Relaxed structures: Pm-3m SrTiO3(110) on I-42d MgGeP2(110)

2 cells of SrTiO3(110) on 1 of MgGeP2(110), with [1-11] along [1-11]; the film is strained by +4.1% and −4.1% in the plane and +0.4% along its normal. The learned potential PET-MAD placed the film on the substrate, for up to three pairs of terminations. DFT then relaxed up to 6 Å on each side of the interface, with the rest of the substrate held and the rest of the film rigid, and the same atoms of each slab alone.

The interface (9 Ge, 9 Mg, 42 O, 18 P, 14 Sr and 14 Ti atoms), relaxed in r2SCAN+rVV10:
106
Lattice="6.6733 0 0 -1.7261 6.4462 0 0 0 50.4" pbc="T T F"
P 4.838 3.839 6.641
P 2.571 0.843 7.013
Mg -1.486 6.226 7.317
Ge 2.943 3.086 7.444
P 1.49 4.101 8.897
Mg 5.795 3.228 8.951
Ge 1.638 6.43 9.029
P 5.569 0.72 9.214
P 2.239 0.699 10.957
Mg 2.468 3.22 11.1
Ge -1.702 6.443 11.111
P 4.855 4.115 11.182
P 5.698 0.903 13.002
Mg 3.337 0 13.125
Ge -0.863 3.223 13.125
P 1.349 3.932 13.248
P 4.686 3.932 15.034
Mg 0 0 15.156
Ge 2.474 3.223 15.156
P 2.361 0.903 15.279
P 1.498 4.126 17.065
Ge 3.337 0 17.188
Mg -0.863 3.223 17.188
P 5.549 0.709 17.31
P 2.207 0.711 19.097
Ge 6.669 0 19.217
Mg 2.457 3.235 19.254
P 4.832 4.126 19.348
P 5.649 0.903 21.098
Mg 3.284 0.008 21.283
Ge 5.788 3.219 21.275
P 1.329 3.937 21.435
Mg 0.012 0.042 23.211
Ge 2.52 3.021 23.206
P 4.718 3.871 23.231
P 2.447 0.767 23.493
O 1.931 3.767 24.861
O 6.078 0.604 25.014
Sr -0.379 3.082 25.793
Sr 2.18 6.248 25.926
Ti 0.514 0.056 26.34
Ti 2.971 3.186 26.337
O 4.164 4.575 26.36
O 1.631 1.484 26.491
O 4.232 2 27.12
O 0.046 5.243 27.106
O 6.243 0.463 27.837
O 2.085 3.764 27.795
Ti 5.033 1.613 28.833
Ti 0.82 4.856 28.821
O -0.532 3.089 28.857
O 1.932 6.325 28.878
Sr 1.613 1.594 29.013
Sr 4.099 4.779 28.99
O 3.814 2.381 30.117
O -0.392 5.603 30.11
O 5.888 0.777 30.375
O 1.687 3.986 30.355
O 1.603 1.529 31.631
Sr -0.497 3.14 31.631
Ti 2.84 3.14 31.631
O 4.076 4.752 31.631
Ti -1.36 6.363 31.631
Sr 1.977 6.363 31.631
O 5.989 0.723 33.015
O 3.889 2.334 33.015
O 1.79 3.946 33.015
O -0.31 5.557 33.015
Sr 1.603 1.529 34.4
Ti 4.939 1.529 34.4
O -0.497 3.14 34.4
Ti 0.74 4.752 34.4
Sr 4.076 4.752 34.4
O 1.977 6.363 34.4
O 5.989 0.723 35.784
O 3.889 2.334 35.784
O 1.79 3.946 35.784
O -0.31 5.557 35.784
O 1.603 1.529 37.169
Sr -0.497 3.14 37.169
Ti 2.84 3.14 37.169
O 4.076 4.752 37.169
Ti -1.36 6.363 37.169
Sr 1.977 6.363 37.169
O 5.989 0.723 38.554
O 3.889 2.334 38.554
O 1.79 3.946 38.554
O -0.31 5.557 38.554
Sr 1.645 1.585 39.868
O -0.516 3.12 39.935
Sr 4.119 4.808 39.868
O 1.958 6.343 39.935
Ti 4.999 1.645 39.96
Ti 0.799 4.868 39.96
O 6.213 0.581 41.086
O 2.013 3.804 41.086
O 4.109 2.135 41.528
O -0.091 5.358 41.528
Ti 0.325 0.082 42.623
Ti 2.798 3.305 42.623
O 1.715 1.413 42.688
Sr -0.426 3.143 42.74
O 4.188 4.636 42.688
Sr 2.047 6.366 42.74
O 5.865 0.827 43.735
O 1.666 4.05 43.735

The strained slab of Pm-3m SrTiO3(110) alone (42 O, 14 Sr and 14 Ti atoms), relaxed in r2SCAN+rVV10:
70
Lattice="6.6733 0 0 -1.7261 6.4462 0 0 0 32" pbc="T T F"
O 5.864 0.799 6.693
O 1.665 4.022 6.693
Sr -0.434 3.108 7.65
Sr 2.04 6.331 7.65
O 1.702 1.403 7.749
O 4.175 4.626 7.749
Ti 0.313 0.042 7.804
Ti 2.787 3.265 7.804
O 4.134 2.099 8.823
O -0.066 5.322 8.823
O 6.231 0.543 9.362
O 2.031 3.766 9.362
Ti 4.985 1.636 10.427
O -0.52 3.097 10.444
Ti 0.786 4.859 10.427
O 1.953 6.32 10.444
Sr 1.626 1.565 10.532
Sr 4.099 4.788 10.532
O 3.805 2.387 11.721
O -0.395 5.61 11.721
O 5.881 0.764 11.946
O 1.681 3.987 11.946
O 1.582 1.538 13.216
Sr -0.518 3.15 13.216
Ti 2.819 3.15 13.216
O 4.055 4.761 13.216
Ti -1.381 6.373 13.216
Sr 1.956 6.373 13.216
O 5.968 0.732 14.601
O 3.868 2.344 14.601
O 1.769 3.956 14.601
O -0.331 5.567 14.601
Sr 1.582 1.538 15.985
Ti 4.918 1.538 15.985
O -0.518 3.15 15.985
Ti 0.719 4.761 15.985
Sr 4.055 4.761 15.985
O 1.956 6.373 15.985
O 5.968 0.732 17.37
O 3.868 2.344 17.37
O 1.769 3.956 17.37
O -0.331 5.567 17.37
O 1.582 1.538 18.755
Sr -0.518 3.15 18.755
Ti 2.819 3.15 18.755
O 4.055 4.761 18.755
Ti -1.381 6.373 18.755
Sr 1.956 6.373 18.755
O 5.968 0.732 20.139
O 3.868 2.344 20.139
O 1.769 3.956 20.139
O -0.331 5.567 20.139
Sr 1.624 1.594 21.454
Ti 4.978 1.654 21.545
O -0.537 3.13 21.521
Sr 4.098 4.817 21.454
Ti 0.778 4.877 21.545
O 1.937 6.353 21.521
O 6.192 0.59 22.672
O 1.992 3.813 22.672
O 4.088 2.144 23.113
O -0.112 5.367 23.113
Ti 0.304 0.091 24.209
Ti 2.777 3.314 24.209
O 1.694 1.423 24.274
Sr -0.447 3.153 24.325
O 4.167 4.646 24.274
Sr 2.026 6.376 24.325
O 5.844 0.837 25.321
O 1.645 4.06 25.321
